Relaxed point defects in WHf2C3 (Immm)

Each is one defect in a periodic cell, named by the atoms that it adds and removes. Nearby atoms may have rearranged, and its site needn't be the most stable one. Unless it was free, the lattice is the bulk crystal's, which may come from another functional.

Cu in place of one Hf atom (C27CuHf17W9), relaxed in r2SCAN:
54
Lattice="9.6007 0 0 -4.8003 4.8103 6.7862 4.8003 -4.8103 6.7862" pbc="T T T"
C -0.009 0.014 2.235
C 3.211 0.002 2.216
C 6.39 0.003 2.236
Hf 4.809 -1.605 2.263
Hf 7.997 -1.597 2.273
Hf 4.805 1.608 2.271
Hf 3.21 -3.157 4.531
C 7.993 -1.551 4.534
C 1.598 -1.548 4.526
C 4.796 -1.512 4.53
C 1.605 1.546 4.519
C 7.998 1.548 4.522
C 4.797 1.569 4.527
Hf 6.379 -3.181 4.565
W 0.025 -0.01 4.621
W 6.333 -0.011 4.647
W 3.219 0.009 4.678
W 14.293 -4.721 6.779
C 6.414 -3.354 6.786
C 9.599 -3.251 6.785
C 12.803 -3.315 6.783
Hf 1.636 -1.636 6.783
Hf 7.986 -1.625 6.785
C 3.201 0.009 6.78
C 6.403 0.015 6.777
C 9.607 -0.009 6.784
Hf -1.576 1.635 6.783
Hf 1.587 1.648 6.782
Hf 4.801 1.609 6.783
C -0.01 3.234 6.781
C -3.182 3.257 6.785
C 3.198 3.28 6.784
W -1.502 4.78 6.79
W 1.542 4.761 6.789
Cu 5.157 -1.662 6.97
W 0.027 -0.009 8.95
W 3.202 0.02 8.891
W 6.341 -0.004 8.926
Hf 3.209 -3.163 9.038
Hf 6.391 -3.2 9.02
C 7.995 -1.553 9.038
C 1.599 -1.549 9.042
C 4.8 -1.52 9.045
C 7.995 1.546 9.046
C 4.796 1.569 9.041
Hf -3.201 3.211 9.03
C 1.606 1.545 9.052
Hf 1.602 -1.592 11.324
Hf 4.807 -1.599 11.3
Hf 7.997 -1.593 11.295
C -0.009 0.016 11.335
C 6.391 0.004 11.328
Hf 4.801 1.606 11.298
C 3.207 0.006 11.35

Cu in place of one W atom (C27CuHf18W8), relaxed in r2SCAN:
54
Lattice="9.6007 0 0 -4.8003 4.8103 6.7862 4.8003 -4.8103 6.7862" pbc="T T T"
Cu 0.434 0.003 0.294
Hf 1.604 -1.607 2.266
Hf 8.002 -1.591 2.253
C 3.205 0.003 2.259
C 6.396 0.003 2.25
Hf 8.002 1.596 2.253
C 0 0.003 2.399
Hf 9.593 -3.196 4.524
C 1.594 -1.552 4.525
C 4.798 -1.553 4.524
C 7.994 -1.551 4.519
W 0.026 0.003 4.543
C 1.594 1.557 4.525
C 4.798 1.558 4.524
C 7.994 1.556 4.519
Hf -0.007 3.202 4.524
W 3.214 0.003 4.588
W 6.368 0.003 4.593
C 9.591 -3.255 6.781
C 6.474 -3.205 6.784
C 12.708 -3.242 6.777
Hf 4.79 -1.652 6.788
Hf 8.004 -1.598 6.782
Hf 11.179 -1.599 6.782
C 3.205 0.003 6.785
C 6.38 0.003 6.785
C 9.593 0.003 6.765
Hf -1.597 1.603 6.782
Hf 1.578 1.604 6.782
Hf 4.79 1.657 6.788
C -3.127 3.21 6.784
C 3.108 3.247 6.777
C -0.01 3.26 6.781
Hf 9.602 -3.198 9.038
C 1.595 -1.554 9.041
C 4.798 -1.554 9.045
C 7.998 -1.547 9.043
W 0.013 0.003 9.019
W 3.191 0.003 8.99
W 6.379 0.003 8.992
C 1.595 1.559 9.041
C 4.798 1.559 9.045
C 7.998 1.552 9.043
Hf 0.001 3.203 9.038
Hf 6.404 -3.198 9.053
C 9.594 0.003 11.123
Hf 8.006 -1.591 11.314
Hf 11.183 -1.594 11.316
C 3.194 0.003 11.318
C 6.393 0.003 11.319
Hf 1.583 1.599 11.316
Hf 8.006 1.597 11.314
W 6.489 0.003 13.545
W 3.171 0.003 13.555

Cu in place of one C atom (C26CuHf18W9), relaxed in r2SCAN:
54
Lattice="9.6007 0 0 -4.8003 4.8103 6.7862 4.8003 -4.8103 6.7862" pbc="T T T"
Hf 4.805 -1.586 2.263
Hf 8.018 -1.601 2.265
Hf 11.193 -1.601 2.265
C 3.207 -0.005 2.262
C 6.403 -0.005 2.262
C 9.605 -0.011 2.264
Hf 1.68 1.491 2.265
Hf 7.929 1.492 2.265
Hf 3.2 -3.2 4.527
Hf 6.41 -3.199 4.527
C 1.608 -1.555 4.533
C 8.001 -1.555 4.533
C 4.805 -1.534 4.521
C 4.805 1.539 4.541
C 1.612 1.558 4.531
C 7.998 1.558 4.531
Hf 3.202 3.187 4.51
Hf 6.408 3.186 4.51
W 0.005 0.01 4.556
W 3.141 0.013 4.628
W 6.47 0.013 4.629
Hf 0.005 3.153 4.659
Hf 4.805 -1.659 6.657
C 6.411 -3.252 6.784
C 9.605 -3.272 6.771
C 12.8 -3.252 6.784
Hf 8.002 -1.624 6.803
Hf 11.209 -1.624 6.803
C 3.185 0.002 6.793
C 6.425 0.002 6.793
C 9.605 -0.007 6.788
Hf -1.6 1.612 6.787
Hf 1.61 1.612 6.787
Hf 4.805 1.606 6.813
C -3.192 3.256 6.779
C 0.004 3.276 6.795
C 3.201 3.256 6.779
Hf 9.605 -3.205 9.048
C 1.596 -1.564 9.05
C 8.014 -1.563 9.05
W 9.605 -0.02 9.043
W 3.001 0.124 9.046
W 6.609 0.124 9.045
C 4.805 1.561 9.05
Cu 4.805 -1.443 9.052
C -1.563 1.606 9.05
C 1.572 1.606 9.05
C 3.185 0.002 11.308
C 6.425 0.002 11.308
C 9.605 -0.007 11.312
Hf 4.805 1.606 11.287
W 0.004 0.011 13.549
W 3.137 0.012 13.475
W 6.474 0.012 13.475
